Relaxed structures from a DFT study of a vacancy of Se beside a vacancy of Se in the same plane in free-standing monolayer InSe

They can include metastable forms and reference structures, such as a clean host or a free molecule. Learned potentials proposed many of the starting structures, and made any amorphous part.

A slab (In72Se70, charge +1, net moment 1 μB), relaxed in HSE06:
142
Lattice="24.2335 0 0 -12.1167 20.9868 0 0 0 21" pbc="T T F"
Se 0.044 2.263 7.695
Se -10.023 19.745 7.786
Se 10.041 19.749 7.821
Se 4.057 2.323 7.897
Se 20.241 2.299 7.891
Se -2.004 5.728 7.912
Se 2.069 5.807 7.859
Se 18.15 5.788 7.918
Se -4.036 9.364 7.893
Se 0.01 9.382 7.878
Se 14.147 12.792 7.95
Se -2.014 12.853 7.938
Se -8.057 16.292 7.926
Se -4.026 16.329 7.947
Se 8.058 16.278 7.924
Se 12.122 16.277 7.902
Se -6.028 19.811 7.919
Se 6.057 19.803 7.939
Se 8.088 2.336 7.981
Se 12.137 2.334 8.003
Se 16.189 2.325 7.988
Se 6.071 5.818 7.969
Se 10.109 5.813 7.996
Se 14.146 5.81 7.996
Se 4.047 9.318 7.956
Se 8.083 9.302 7.975
Se 12.124 9.297 7.982
Se 16.161 9.305 7.972
Se -6.051 12.818 7.953
Se 2.026 12.835 7.955
Se 6.053 12.802 7.954
Se 10.097 12.787 7.952
Se 0.008 16.337 7.961
Se 4.037 16.318 7.961
Se -2.004 19.83 7.967
Se 2.027 19.825 7.97
In 0.019 6.991 8.946
In 12.139 20.907 8.942
In -4.019 6.98 8.974
In 1.968 3.424 9.092
In 10.096 17.452 9.135
In 14.138 17.472 9.137
In -8.082 20.961 9.12
In -1.909 3.325 9.192
In 18.257 3.445 9.188
In 6.041 3.475 9.209
In 4.045 6.98 9.188
In 8.086 6.978 9.238
In 16.162 6.978 9.222
In -2.012 10.522 9.152
In 2.041 10.507 9.186
In 6.072 10.483 9.218
In 10.102 10.472 9.227
In 14.133 10.479 9.224
In 18.168 10.497 9.197
In -4.039 14.009 9.201
In 0.01 14.012 9.205
In 4.055 13.994 9.213
In 8.08 13.965 9.201
In 12.118 13.965 9.189
In 16.151 13.983 9.201
In -6.059 17.49 9.187
In -2.015 17.5 9.216
In 2.03 17.496 9.222
In 6.071 17.477 9.2
In -4.036 20.979 9.213
In 0.012 20.98 9.239
In 4.059 20.964 9.222
In 8.101 20.957 9.166
In 10.105 3.483 9.254
In 14.168 3.476 9.253
In 12.123 6.976 9.25
In 0.377 7.23 11.725
In 19.831 7.234 11.749
In 11.995 20.964 11.774
In 3.956 0.025 11.918
In -1.233 2.747 11.888
In 1.678 3.505 11.923
In -2.018 10.532 11.949
In 10.093 17.435 11.934
In 14.093 17.52 11.939
In 8.044 0.005 12.012
In 12.124 -0.001 12.038
In 16.201 -0.002 12.02
In 20.257 0.003 11.977
In 5.944 3.478 12.007
In 18.413 3.459 11.986
In 4.063 6.993 11.999
In 8.079 6.974 12.038
In 16.148 6.978 12.032
In 2.055 10.54 11.997
In 6.072 10.49 12.018
In 10.101 10.473 12.028
In 14.131 10.485 12.025
In 18.14 10.544 12.006
In -4.046 14.025 11.999
In 0.001 14.021 12.004
In 4.06 14.007 12.013
In 8.081 13.969 12.001
In 12.118 13.969 11.989
In 16.13 14.017 12.001
In -6.088 17.519 11.987
In -2.028 17.511 12.016
In 2.032 17.507 12.023
In 6.085 17.497 12.002
In 10.084 3.48 12.055
In 14.212 3.47 12.051
In 12.123 6.974 12.051
Se 3.789 2.369 13.147
Se 20.57 2.379 13.144
Se -10.224 19.899 13.13
Se 16.322 2.353 13.24
Se 1.955 5.843 13.228
Se -4.017 9.325 13.236
Se -0.021 9.315 13.222
Se -2.024 12.825 13.242
Se 8.091 16.3 13.242
Se 12.117 16.312 13.213
Se -8.12 16.362 13.226
Se 10.124 19.753 13.192
Se -6.144 19.863 13.22
Se 8.001 2.338 13.262
Se 12.148 2.334 13.288
Se 6.025 5.809 13.275
Se 10.096 5.816 13.305
Se 14.171 5.813 13.304
Se 18.274 5.822 13.251
Se 4.028 9.322 13.259
Se 8.073 9.311 13.284
Se 12.126 9.313 13.291
Se 16.175 9.317 13.273
Se -6.064 12.849 13.26
Se 2.017 12.839 13.262
Se 6.06 12.815 13.272
Se 10.104 12.812 13.261
Se 14.139 12.819 13.265
Se -4.065 16.349 13.254
Se -0.002 16.339 13.268
Se 4.058 16.336 13.265
Se -2.042 19.838 13.275
Se 2.049 19.839 13.281
Se 6.119 19.837 13.253

A slab (In72Se70), relaxed in HSE06:
142
Lattice="24.2335 0 0 -12.1167 20.9868 0 0 0 21" pbc="T T F"
Se -2.051 5.854 7.645
Se 0.017 2.305 7.795
Se 4.055 2.296 7.916
Se 20.165 2.352 7.885
Se 2.013 5.775 7.909
Se 18.107 5.83 7.906
Se -4.058 9.349 7.935
Se 0.002 9.352 7.913
Se -10.069 19.811 7.932
Se 10.116 19.834 7.941
Se 8.083 2.322 7.998
Se 12.106 2.332 8.011
Se 16.127 2.33 7.964
Se 6.027 5.822 8.022
Se 10.062 5.833 8.038
Se 14.095 5.838 8.008
Se 4.034 9.295 8.037
Se 12.081 9.336 8.041
Se 16.116 9.346 7.983
Se -6.065 12.827 7.992
Se -2.01 12.841 7.961
Se 2.036 12.819 8.017
Se 14.114 12.838 8.026
Se -8.068 16.312 7.995
Se -4.017 16.312 7.992
Se 0.025 16.319 8.007
Se 4.062 16.322 8.035
Se 12.107 16.332 8.017
Se -6.021 19.795 7.965
Se -1.994 19.81 8
Se 2.033 19.816 8.006
Se 6.07 19.83 7.995
Se 8.054 9.323 8.059
Se 6.062 12.816 8.068
Se 10.08 12.831 8.058
Se 8.093 16.334 8.054
In -1.956 3.527 8.976
In -0.073 6.946 8.994
In 20.218 6.942 9.023
In 0.03 0.025 9.217
In 16.168 0.01 9.243
In 20.233 0.039 9.179
In 2.004 3.425 9.211
In 6.026 3.458 9.225
In 14.128 3.498 9.25
In 18.163 3.5 9.173
In 16.128 7.01 9.221
In -2.018 10.5 9.175
In 2.005 10.475 9.242
In 18.155 10.49 9.218
In -4.031 13.983 9.237
In 0.005 13.986 9.249
In -10.086 17.515 9.228
In -6.042 17.481 9.239
In -8.056 20.969 9.199
In -4.027 20.971 9.241
In 10.082 3.488 9.271
In 3.966 6.938 9.254
In 8.033 6.981 9.296
In 12.082 6.998 9.284
In 6.033 10.478 9.312
In 10.068 10.5 9.309
In 14.108 10.507 9.272
In -8.081 13.995 9.261
In 4.039 13.994 9.297
In 8.073 14.01 9.317
In 12.103 14.016 9.289
In -2.003 17.48 9.254
In 2.036 17.491 9.271
In 6.073 17.515 9.284
In 10.114 17.552 9.268
In 0.014 20.982 9.26
In -2.289 4.319 11.703
In -0.171 6.829 11.821
In -3.958 6.919 11.876
In 16.211 0.029 12.041
In 20.332 0.176 11.973
In 0.193 0.443 12.024
In 1.66 3.055 12.008
In 5.977 3.451 12.022
In 14.148 3.504 12.05
In 18.186 3.545 11.975
In 16.15 7.023 12.02
In 1.975 10.407 12.04
In -2.008 10.459 11.967
In 18.167 10.459 12.015
In -4.022 13.961 12.036
In 0.008 13.965 12.049
In -10.091 17.541 12.027
In -6.037 17.472 12.038
In -8.039 20.958 12.005
In -4.021 20.971 12.041
In 12.148 -0.002 12.059
In 10.074 3.485 12.07
In 3.85 6.832 12.059
In 7.998 6.97 12.096
In 12.084 6.997 12.084
In 6.001 10.45 12.113
In 10.059 10.502 12.11
In 14.109 10.512 12.073
In -8.073 13.99 12.061
In 4.036 13.986 12.097
In 8.08 14.042 12.118
In 12.101 14.037 12.089
In -1.996 17.473 12.053
In 2.051 17.494 12.07
In 6.109 17.565 12.082
In 10.169 17.668 12.072
Se 20.409 2.614 13.105
Se 1.706 5.547 13.146
Se 3.942 2.298 13.235
Se 18.241 5.879 13.216
Se -0.082 9.115 13.184
Se -4.001 9.202 13.178
Se -10.092 19.878 13.244
Se 10.266 20.094 13.221
Se 8.036 2.318 13.289
Se 12.128 2.337 13.306
Se 16.214 2.373 13.284
Se 5.943 5.774 13.3
Se 10.055 5.819 13.327
Se 14.15 5.841 13.298
Se 3.951 9.205 13.3
Se 12.1 9.332 13.337
Se 16.152 9.333 13.299
Se -6.038 12.781 13.286
Se -2.01 12.756 13.279
Se 2 12.752 13.301
Se 6.05 12.814 13.343
Se 14.13 12.845 13.321
Se -8.072 16.333 13.287
Se -4.018 16.289 13.293
Se 0.026 16.3 13.305
Se 4.082 16.349 13.321
Se 8.145 16.423 13.316
Se 12.131 16.391 13.312
Se -6.031 19.799 13.291
Se -1.992 19.81 13.301
Se 2.075 19.841 13.305
Se 6.189 19.954 13.259
Se 8.038 9.305 13.355
Se 10.093 12.846 13.354

A slab (In72Se70, charge -1, net moment 1 μB), relaxed in HSE06:
142
Lattice="24.2335 0 0 -12.1167 20.9868 0 0 0 21" pbc="T T F"
Se -2.069 5.904 7.685
Se 18.073 5.818 7.814
Se -4.069 9.421 7.781
Se 4.036 2.303 7.92
Se 16.134 2.336 7.947
Se -0.042 2.363 7.85
Se 20.173 2.378 7.866
Se 2.01 5.774 7.901
Se 14.069 5.834 7.941
Se 0.011 9.325 7.898
Se 16.107 9.357 7.918
Se -2.002 12.838 7.927
Se -6.079 12.854 7.937
Se -10.082 19.842 7.924
Se -6.024 19.801 7.942
Se 8.077 2.318 7.969
Se 12.104 2.325 7.974
Se 6.026 5.819 7.99
Se 10.052 5.829 7.982
Se 4.031 9.292 8.016
Se 8.048 9.331 8.019
Se 12.069 9.347 7.983
Se 2.043 12.81 7.999
Se 6.063 12.824 8.047
Se 10.074 12.85 8.023
Se 14.103 12.859 7.976
Se -8.078 16.336 7.963
Se -4.015 16.316 7.953
Se 0.033 16.315 7.98
Se 4.071 16.327 8.022
Se 8.097 16.355 8.04
Se 12.101 16.359 7.998
Se -1.991 19.806 7.97
Se 2.04 19.814 7.982
Se 6.085 19.849 7.996
Se 10.115 19.866 7.951
In 20.14 7.039 8.966
In -2.02 3.607 9.1
In -0.068 6.936 9.076
In 16.123 7.004 9.139
In -2.035 10.47 9.117
In 18.171 10.494 9.138
In 16.171 0.022 9.225
In 0.024 0.077 9.234
In 20.238 0.095 9.186
In 1.975 3.445 9.231
In 6.019 3.461 9.204
In 10.081 3.49 9.228
In 14.128 3.505 9.207
In 18.184 3.528 9.154
In 3.959 6.929 9.235
In 8.031 6.982 9.25
In 12.072 7.003 9.221
In 1.99 10.457 9.228
In 14.106 10.517 9.208
In -8.088 14.01 9.215
In -4.031 13.977 9.188
In 0.007 13.975 9.221
In -10.091 17.544 9.208
In -6.04 17.482 9.205
In -1.999 17.474 9.22
In 2.037 17.491 9.248
In -8.06 20.977 9.19
In -4.025 20.969 9.212
In 0.018 20.98 9.228
In 6.024 10.478 9.283
In 10.064 10.511 9.262
In 4.036 13.994 9.278
In 8.071 14.027 9.293
In 12.101 14.036 9.253
In 6.077 17.534 9.273
In 10.113 17.584 9.26
In -2.251 4.475 11.802
In 20.17 6.84 11.792
In -0.15 6.623 11.9
In 16.107 7.014 11.937
In -2.023 10.367 11.915
In 18.193 10.424 11.939
In 16.214 0.034 12.022
In 20.353 0.249 11.983
In 0.23 0.477 12.046
In 1.701 3.065 12.042
In 6.006 3.447 12.002
In 10.088 3.484 12.026
In 14.151 3.509 12.007
In 18.214 3.553 11.964
In 3.9 6.82 12.04
In 8.018 6.972 12.048
In 12.071 7.002 12.019
In 1.947 10.353 12.025
In 14.109 10.519 12.006
In -4.014 13.927 11.986
In 0.006 13.929 12.019
In -8.067 13.982 12.013
In -6.021 17.452 12.005
In -1.988 17.453 12.02
In 2.05 17.483 12.047
In -10.078 17.55 12.006
In -8.013 20.948 11.994
In -4.004 20.959 12.011
In 0.041 20.976 12.027
In 5.998 10.45 12.083
In 10.059 10.513 12.062
In 4.028 13.975 12.077
In 8.079 14.057 12.093
In 12.103 14.052 12.052
In 6.113 17.583 12.071
In 10.173 17.699 12.063
Se 20.414 2.658 13.137
Se -0.093 9.046 13.143
Se -4.029 9.153 13.122
Se 4.009 2.274 13.238
Se 16.201 2.376 13.248
Se 1.868 5.532 13.207
Se 14.112 5.85 13.242
Se 18.121 5.886 13.191
Se 16.143 9.334 13.211
Se -2.013 12.698 13.215
Se -6.041 12.757 13.22
Se -10.059 19.867 13.243
Se 6.197 19.971 13.24
Se 10.279 20.115 13.218
Se 8.068 2.306 13.258
Se 12.134 2.331 13.265
Se 6.004 5.772 13.278
Se 10.066 5.82 13.281
Se 3.968 9.202 13.277
Se 8.049 9.309 13.31
Se 12.101 9.339 13.275
Se 1.999 12.726 13.272
Se 6.057 12.816 13.315
Se 14.128 12.846 13.271
Se 10.097 12.854 13.315
Se -8.061 16.319 13.25
Se -4.005 16.258 13.252
Se 0.027 16.273 13.273
Se 4.085 16.343 13.298
Se 8.149 16.432 13.3
Se 12.138 16.398 13.286
Se -6.001 19.773 13.266
Se -1.978 19.791 13.268
Se 2.076 19.829 13.28

A slab (In72Se70, charge +2), relaxed in rev-vdW-DF2:
142
Lattice="24.2958 0 0 -12.1479 21.0408 0 0 0 21" pbc="T T F"
Se -0.02 2.319 7.635
Se -2.042 5.799 7.774
Se 2.07 5.84 7.826
Se -4.065 9.432 7.849
Se 0.007 9.45 7.822
Se 4.092 2.309 7.86
Se 16.202 2.33 7.937
Se 20.271 2.31 7.867
Se 6.082 5.842 7.941
Se 18.164 5.822 7.866
Se 4.057 9.349 7.937
Se 16.182 9.35 7.939
Se 14.169 12.844 7.949
Se -6.081 12.876 7.933
Se -2.023 12.906 7.907
Se 2.034 12.882 7.934
Se 8.089 16.339 7.94
Se 12.146 16.33 7.915
Se -8.092 16.356 7.925
Se -4.042 16.378 7.932
Se 0.009 16.385 7.938
Se -10.094 19.834 7.884
Se 10.079 19.818 7.869
Se -6.045 19.857 7.901
Se -2.011 19.88 7.943
Se 2.028 19.876 7.944
Se 6.062 19.855 7.913
Se 8.11 2.338 7.951
Se 12.157 2.343 7.967
Se 10.121 5.838 7.974
Se 14.16 5.837 7.96
Se 8.096 9.338 7.968
Se 12.139 9.337 7.968
Se 6.072 12.846 7.958
Se 10.116 12.836 7.959
Se 4.053 16.367 7.95
In -4.061 7.035 8.933
In -0.018 7.049 8.883
In 24.276 0.022 8.973
In 1.972 3.428 8.968
In -1.976 3.464 9.139
In 12.157 -0.001 9.248
In 6.078 3.497 9.213
In 18.256 3.474 9.164
In 4.064 7.013 9.202
In 16.174 7.017 9.222
In 14.155 10.517 9.248
In 18.19 10.547 9.205
In -2.028 10.573 9.154
In 2.045 10.55 9.196
In 4.062 14.038 9.244
In 12.141 14.005 9.238
In 16.183 14.031 9.233
In -4.055 14.051 9.219
In 0.007 14.056 9.22
In -6.071 17.534 9.219
In -2.018 17.546 9.233
In 2.033 17.544 9.242
In 6.079 17.531 9.233
In 10.125 17.492 9.204
In 14.165 17.497 9.198
In -8.067 21.015 9.166
In -4.04 21.032 9.228
In 4.055 21.027 9.229
In 8.082 21.019 9.182
In 10.131 3.499 9.262
In 14.186 3.497 9.252
In 8.103 7.007 9.26
In 12.14 7.007 9.265
In 6.083 10.518 9.252
In 10.119 10.508 9.263
In 8.098 14.011 9.25
In 0.29 7.236 11.688
In 19.914 7.242 11.74
In 1.87 3.417 11.81
In 12.138 20.991 11.845
In -1.331 2.743 11.858
In 16.235 0.009 12.037
In 6.015 3.492 12.021
In 18.402 3.49 11.967
In 4.036 6.987 12.02
In 16.177 7.013 12.039
In -2.029 10.562 11.96
In 2.049 10.556 12.012
In 18.177 10.565 12.022
In 12.142 14.002 12.049
In 16.178 14.041 12.043
In -4.05 14.051 12.026
In 0.002 14.054 12.028
In -6.08 17.546 12.028
In 6.093 17.547 12.044
In 10.14 17.491 12.012
In 14.152 17.505 12.006
In -2.02 17.55 12.042
In -8.096 21.034 11.966
In -4.054 21.038 12.037
In 8.134 21.025 11.995
In 12.164 0.004 12.056
In 10.121 3.496 12.072
In 14.236 3.492 12.06
In 8.085 6.999 12.071
In 12.143 7.001 12.075
In 6.072 10.506 12.063
In 10.115 10.504 12.072
In 14.157 10.514 12.058
In 4.062 14.041 12.052
In 8.099 14.014 12.061
In 2.039 17.553 12.051
Se 3.859 2.353 13.222
Se 20.585 2.402 13.16
Se 1.842 5.736 13.184
Se -10.185 19.931 13.219
Se 8.041 2.339 13.326
Se 12.183 2.345 13.344
Se 16.351 2.37 13.292
Se 6.01 5.817 13.336
Se 18.323 5.844 13.272
Se -4.027 9.338 13.269
Se -0.032 9.304 13.257
Se 4.005 9.31 13.323
Se 16.211 9.343 13.334
Se -2.024 12.849 13.304
Se -6.071 12.87 13.326
Se 2.013 12.854 13.326
Se 14.176 12.852 13.345
Se -8.113 16.39 13.324
Se -4.056 16.378 13.325
Se 0.006 16.376 13.334
Se 4.066 16.379 13.339
Se 8.115 16.372 13.333
Se 12.153 16.354 13.329
Se -6.11 19.893 13.316
Se -2.027 19.886 13.337
Se 2.061 19.895 13.34
Se 6.13 19.904 13.329
Se 10.189 19.883 13.262
Se 10.109 5.833 13.365
Se 14.203 5.835 13.354
Se 8.08 9.332 13.363
Se 12.148 9.339 13.362
Se 6.064 12.844 13.351
Se 10.121 12.847 13.354

A slab (In72Se70, charge +1, net moment 1 μB), relaxed in rev-vdW-DF2:
142
Lattice="24.2958 0 0 -12.1479 21.0408 0 0 0 21" pbc="T T F"
Se -2.056 5.858 7.609
Se -0.03 2.341 7.733
Se 20.212 2.37 7.842
Se 4.105 2.289 7.887
Se 16.167 2.337 7.923
Se 2.027 5.842 7.876
Se 18.143 5.843 7.87
Se -4.07 9.396 7.893
Se -0.001 9.397 7.859
Se 16.157 9.374 7.935
Se -6.08 12.87 7.944
Se -2.017 12.887 7.915
Se -10.065 19.842 7.906
Se -6.024 19.844 7.917
Se 6.071 19.878 7.941
Se 10.099 19.859 7.907
Se 8.115 2.328 7.954
Se 12.142 2.341 7.97
Se 6.059 5.846 7.966
Se 10.097 5.849 7.99
Se 14.134 5.854 7.962
Se 4.047 9.338 7.978
Se 8.077 9.353 8.007
Se 12.114 9.36 7.991
Se 2.038 12.859 7.973
Se 6.073 12.853 8.015
Se 10.104 12.862 8.005
Se 14.154 12.87 7.977
Se -8.083 16.355 7.951
Se -4.027 16.36 7.951
Se 0.023 16.367 7.962
Se 4.067 16.366 7.99
Se 8.1 16.367 7.992
Se 12.139 16.363 7.959
Se -1.996 19.865 7.959
Se 2.034 19.869 7.961
In 0.017 0.024 9.041
In 2.01 3.448 9.032
In -2.012 3.556 9.049
In -0.099 7.002 8.987
In 20.261 6.978 8.976
In 16.199 0.01 9.238
In 20.237 0.055 9.171
In 6.088 3.495 9.223
In 14.166 3.512 9.248
In 18.197 3.508 9.175
In 4.023 6.995 9.244
In 16.159 7.038 9.217
In -2.022 10.548 9.171
In 2.011 10.513 9.233
In 18.189 10.531 9.211
In -4.042 14.024 9.233
In 0.003 14.031 9.244
In -6.052 17.522 9.237
In 14.182 17.512 9.227
In -8.036 21.003 9.211
In -4.025 21.026 9.24
In 12.165 0 9.258
In 10.122 3.504 9.268
In 8.075 7.011 9.284
In 12.12 7.021 9.276
In 6.056 10.515 9.3
In 10.099 10.526 9.296
In 14.143 10.533 9.262
In 4.048 14.034 9.288
In 8.09 14.038 9.303
In 12.134 14.035 9.275
In 16.195 14.026 9.254
In -2.005 17.529 9.251
In 2.037 17.539 9.266
In 10.128 17.543 9.255
In 6.082 17.558 9.272
In -2.283 4.411 11.786
In -0.193 6.865 11.819
In 20.257 6.99 11.841
In 0.182 0.267 11.892
In 1.801 3.15 11.874
In 16.249 0.028 12.045
In 20.358 0.182 11.968
In 6.04 3.484 12.027
In 18.234 3.552 11.985
In 16.178 7.049 12.025
In 1.977 10.442 12.04
In -2.014 10.504 11.972
In 18.197 10.507 12.017
In -4.032 14.002 12.04
In -10.117 17.537 12.032
In -6.045 17.514 12.045
In -8.024 20.995 12.017
In -4.017 21.025 12.049
In 12.185 0.001 12.065
In 10.114 3.5 12.075
In 14.19 3.517 12.056
In 3.915 6.895 12.054
In 8.042 7 12.094
In 12.122 7.019 12.085
In 6.025 10.486 12.11
In 10.089 10.527 12.105
In 14.143 10.537 12.071
In -8.095 14.023 12.064
In 0.007 14.01 12.052
In 4.044 14.025 12.097
In 8.096 14.065 12.113
In 12.132 14.052 12.084
In -1.996 17.522 12.059
In 2.053 17.542 12.073
In 6.119 17.608 12.08
In 10.176 17.643 12.063
Se 20.479 2.619 13.144
Se 1.741 5.569 13.119
Se 3.953 2.313 13.24
Se -0.087 9.14 13.226
Se -4.02 9.246 13.211
Se 10.292 20.112 13.198
Se 8.065 2.325 13.337
Se 16.261 2.377 13.328
Se 5.979 5.801 13.345
Se 14.188 5.858 13.343
Se 18.283 5.899 13.253
Se 3.965 9.246 13.345
Se 16.19 9.363 13.34
Se -6.055 12.827 13.332
Se -2.015 12.797 13.323
Se 2.002 12.788 13.339
Se -4.025 16.336 13.336
Se 0.027 16.346 13.349
Se -8.089 16.376 13.335
Se -6.034 19.847 13.346
Se -10.121 19.926 13.253
Se -1.992 19.865 13.345
Se 2.083 19.893 13.349
Se 6.206 20.004 13.3
Se 12.166 2.345 13.35
Se 10.089 5.838 13.367
Se 8.062 9.334 13.391
Se 12.132 9.358 13.375
Se 6.064 12.848 13.382
Se 10.117 12.875 13.388
Se 14.167 12.877 13.359
Se 4.091 16.393 13.358
Se 12.158 16.414 13.354
Se 8.152 16.451 13.36

A slab (In72Se70), relaxed in rev-vdW-DF2:
142
Lattice="24.2958 0 0 -12.1479 21.0408 0 0 0 21" pbc="T T F"
Se -2.039 5.859 7.611
Se 0.034 2.311 7.735
Se 4.067 2.307 7.872
Se 16.176 2.337 7.934
Se 20.222 2.357 7.854
Se 2.024 5.794 7.87
Se 18.164 5.837 7.88
Se -4.06 9.378 7.9
Se 0.003 9.384 7.874
Se 16.164 9.368 7.942
Se -2.013 12.882 7.923
Se -8.083 16.354 7.947
Se -6.032 19.85 7.917
Se -10.089 19.862 7.877
Se 10.138 19.879 7.887
Se 8.109 2.331 7.958
Se 12.144 2.341 7.978
Se 6.049 5.84 7.976
Se 10.097 5.849 7.998
Se 14.141 5.852 7.973
Se 4.047 9.325 7.992
Se 8.079 9.348 8.013
Se 12.119 9.357 7.997
Se -6.075 12.864 7.951
Se 2.04 12.857 7.981
Se 6.076 12.851 8.022
Se 10.108 12.86 8.008
Se 14.157 12.868 7.98
Se -4.024 16.359 7.952
Se 0.025 16.366 7.971
Se 4.069 16.365 7.996
Se 8.11 16.372 8.004
Se 12.141 16.368 7.96
Se -1.996 19.866 7.962
Se 2.039 19.87 7.971
Se 6.081 19.879 7.952
In -1.942 3.521 8.981
In -4.009 6.96 9.01
In -0.062 6.972 8.998
In 0.032 0.028 9.182
In 16.211 0.009 9.245
In 20.284 0.032 9.169
In 2.013 3.435 9.213
In 6.042 3.47 9.215
In 18.218 3.501 9.185
In 3.982 6.961 9.244
In 16.18 7.029 9.221
In -2.016 10.537 9.179
In 2.012 10.505 9.238
In 18.205 10.52 9.213
In -4.039 14.025 9.235
In -6.057 17.532 9.229
In -10.112 17.558 9.207
In 10.142 17.589 9.246
In -8.073 21.026 9.183
In -4.037 21.028 9.236
In 12.163 -0.001 9.261
In 10.112 3.499 9.27
In 14.171 3.507 9.255
In 8.06 7 9.288
In 12.122 7.016 9.281
In 6.052 10.507 9.303
In 10.099 10.525 9.298
In 14.15 10.532 9.264
In -8.099 14.032 9.253
In 0.006 14.028 9.251
In 4.051 14.032 9.293
In 8.096 14.043 9.304
In 12.138 14.049 9.274
In -2.007 17.531 9.252
In 2.041 17.539 9.272
In 6.089 17.558 9.276
In -2.206 4.285 11.745
In -0.216 6.839 11.834
In -3.923 6.927 11.871
In 20.378 0.164 11.97
In 0.163 0.435 12.004
In 1.619 3.091 12.023
In 5.981 3.467 12.02
In 18.252 3.545 11.993
In 16.212 7.039 12.028
In 1.976 10.434 12.044
In -2.011 10.501 11.978
In 18.22 10.489 12.018
In -4.031 14.006 12.042
In -6.054 17.525 12.036
In -10.122 17.585 12.012
In -8.063 21.02 11.995
In -4.034 21.03 12.043
In 12.179 0.002 12.068
In 16.254 0.028 12.051
In 10.098 3.496 12.076
In 14.193 3.513 12.062
In 3.862 6.86 12.057
In 8.022 6.989 12.096
In 12.126 7.014 12.089
In 6.019 10.479 12.111
In 10.089 10.526 12.106
In 14.153 10.537 12.072
In -8.091 14.029 12.061
In 0.008 14.008 12.058
In 4.045 14.022 12.1
In 8.102 14.073 12.113
In 12.136 14.068 12.081
In -2.002 17.525 12.06
In 2.055 17.542 12.078
In 6.123 17.607 12.082
In 10.192 17.696 12.058
Se 20.484 2.599 13.154
Se 1.709 5.586 13.183
Se 18.32 5.895 13.249
Se -0.086 9.142 13.225
Se -4.004 9.224 13.209
Se 10.288 20.126 13.248
Se 3.927 2.313 13.26
Se 8.045 2.33 13.323
Se 12.161 2.347 13.35
Se 16.265 2.377 13.333
Se 5.96 5.793 13.336
Se 14.201 5.859 13.34
Se 3.964 9.235 13.336
Se 16.201 9.358 13.337
Se -6.052 12.819 13.325
Se -2.016 12.801 13.327
Se 2.004 12.787 13.342
Se -4.032 16.341 13.332
Se 0.024 16.349 13.349
Se -8.098 16.384 13.316
Se 12.164 16.428 13.338
Se 8.167 16.46 13.348
Se -10.131 19.937 13.259
Se -6.056 19.859 13.325
Se -2.001 19.869 13.343
Se 6.205 19.999 13.302
Se 10.086 5.838 13.364
Se 8.062 9.331 13.389
Se 12.137 9.357 13.372
Se 6.068 12.848 13.379
Se 10.123 12.877 13.384
Se 14.17 12.878 13.354
Se 4.093 16.39 13.361
Se 2.08 19.894 13.35
